Relaxed structures from a DFT study of an O vacancy holding one H in amorphous In-Zn oxide (In:Zn = 1:2)

They can include metastable forms and reference structures, such as a clean host or a free molecule. Learned potentials proposed many of the starting structures, and made any amorphous part.

A periodic cell (HIn24O83Zn48, charge +1), relaxed in HSE06:
156
Lattice="12.4766 0 0 0 12.4766 0 0 0 12.4766" pbc="T T T"
O 9.47 9.129 0.113
O 8.697 0.59 0.229
O 2.647 9.856 0.219
O 11.193 11.512 0.291
In 6.572 0.011 0.569
In 0.741 10.64 0.579
O 11.895 6.357 0.653
In 7.214 9.183 0.836
O 9.152 6.509 0.912
O 11.79 2.256 1.078
Zn 10.419 5.119 1.123
Zn 9.248 2.32 1.209
O 5.09 9.217 1.187
O 1.883 3.829 1.337
In 7.31 5.675 1.321
Zn 10.693 7.947 1.255
O 4.514 12.267 1.355
O 4.551 3.035 1.585
In 3.592 5.024 1.627
O 2.775 7.031 1.649
O 0.043 8.918 1.571
In 9.611 11.681 1.631
Zn 3.735 10.529 1.733
Zn 0.814 7.09 1.866
O 5.42 5.933 2.007
O 7.725 10.89 1.979
O 8.005 3.785 2.068
In 0.163 3.832 2.393
O 0.905 11.872 2.387
O 6.729 1.053 2.594
Zn 6.225 2.989 2.587
In 4.742 7.754 2.645
O 9.863 1.084 2.664
Zn 2.954 2.463 2.844
O 6.93 8.223 2.888
O 10.785 4.515 2.952
In 11.901 0.677 3.133
O 10.437 7.964 3.213
Zn 5.143 0.175 3.269
Zn 11.87 9.499 3.34
O 0.53 5.852 3.393
O 10.762 11.088 3.367
O 0.97 2.229 3.457
O 3.169 4.337 3.615
O 3.318 10.078 3.6
Zn 9.012 4.122 3.728
Zn 7.137 10.084 3.697
Zn 8.218 1.085 3.796
Zn 8.583 7.66 3.827
Zn 2.144 11.744 3.87
O 3.479 0.799 4.064
O 6.17 3.769 4.319
Zn 2.13 5.707 4.439
In 11.258 6.461 4.396
O 3.628 7.157 4.398
O 9.097 5.908 4.632
Zn 2.272 8.69 4.576
O 0.38 8.499 4.707
O 5.953 11.254 4.665
O 8.434 9.295 4.947
O 8.789 2.658 4.97
Zn 4.481 4.117 4.981
Zn 9.67 10.806 4.963
O 11.787 1.072 5.25
Zn 1.246 2.108 5.311
Zn 4.416 10.345 5.294
O 8.593 12.399 5.337
O 1.232 11.126 5.506
Zn 9.974 1.39 5.806
Zn 7.003 2.941 5.791
O 2.964 2.917 5.996
Zn 4.566 6.99 6.141
In 3.944 1.113 6.213
O 1.261 5.239 6.222
H 1.691 0.781 6.274
O 5.971 1.379 6.258
O 3.431 9.012 6.307
Zn 11.744 8.992 6.336
Zn 8.627 5.374 6.418
Zn 12.216 12.011 6.381
O 11.406 7.023 6.481
In 6.867 12.049 6.55
O 10.799 10.665 6.602
O 4.615 5.117 6.685
Zn 7.819 8.782 6.678
O 4.045 11.584 6.844
Zn 12.041 4.412 7.072
O 6.009 7.93 7.114
Zn 2.838 4.447 7.183
In 2.089 10.394 7.186
O 7.459 4.067 7.34
In 1.02 6.96 7.405
O 8.657 7.104 7.429
O 10.165 4.472 7.454
O 7.913 10.546 7.569
O 9.842 1.115 7.739
O 0.619 8.936 7.839
Zn 1.49 1.325 7.869
Zn 9.633 11.543 7.952
O 0.206 2.789 8.066
Zn 8.986 2.963 8.059
Zn 4.379 8.605 8.149
Zn 5.73 4.459 8.233
O 2.991 7.165 8.174
O 3.317 1.152 8.408
O 0.233 12.382 8.397
In 10.348 6.433 8.538
O 12.379 5.742 8.697
Zn 11.429 1.389 8.833
In 7.082 7.095 8.826
O 6.385 12.363 8.805
In 4.29 11.786 9.007
O 2.661 4.337 9.111
O 2.421 10.533 9.203
O 5.216 9.821 9.347
Zn 0.741 4.105 9.394
O 5.486 6.015 9.502
Zn 3.595 2.638 9.553
O 5.465 3.132 9.627
In 7.259 10.543 9.682
Zn 6.535 1.511 9.799
O 8.417 2.317 9.838
Zn 1.152 8.905 9.785
O 8.587 5.759 9.922
O 8.002 8.604 9.883
In 3.283 6.208 10.005
O 9.352 11.428 9.955
Zn 1.034 11.672 10.074
O 10.797 7.445 10.364
O 11.181 1.475 10.739
O 1.542 7.294 10.822
Zn 9.313 0.807 10.871
In 8.147 4.011 10.938
O 0.059 10.081 10.875
O 4.246 11.829 11.042
O 0.323 4.351 11.215
Zn 12.304 6.416 11.211
O 4.197 7.793 11.218
In 10.532 10.201 11.162
O 3.16 2.248 11.432
In 8.923 7.362 11.366
Zn 5.546 6.361 11.524
In 4.612 9.845 11.482
O 6.298 1.578 11.749
Zn 11.423 3.151 11.746
O 3.729 5.018 11.842
O 6.686 10.644 11.795
Zn 2.016 3.725 11.932
O 1.337 12.402 11.866
In 5.028 3.174 11.972
O 6.577 4.645 12.068
Zn 3.24 0.432 12.228
O 9.692 3.755 12.317
O 6.993 7.369 12.321
Zn 12.167 0.771 12.362
Zn 2.628 7.908 12.406
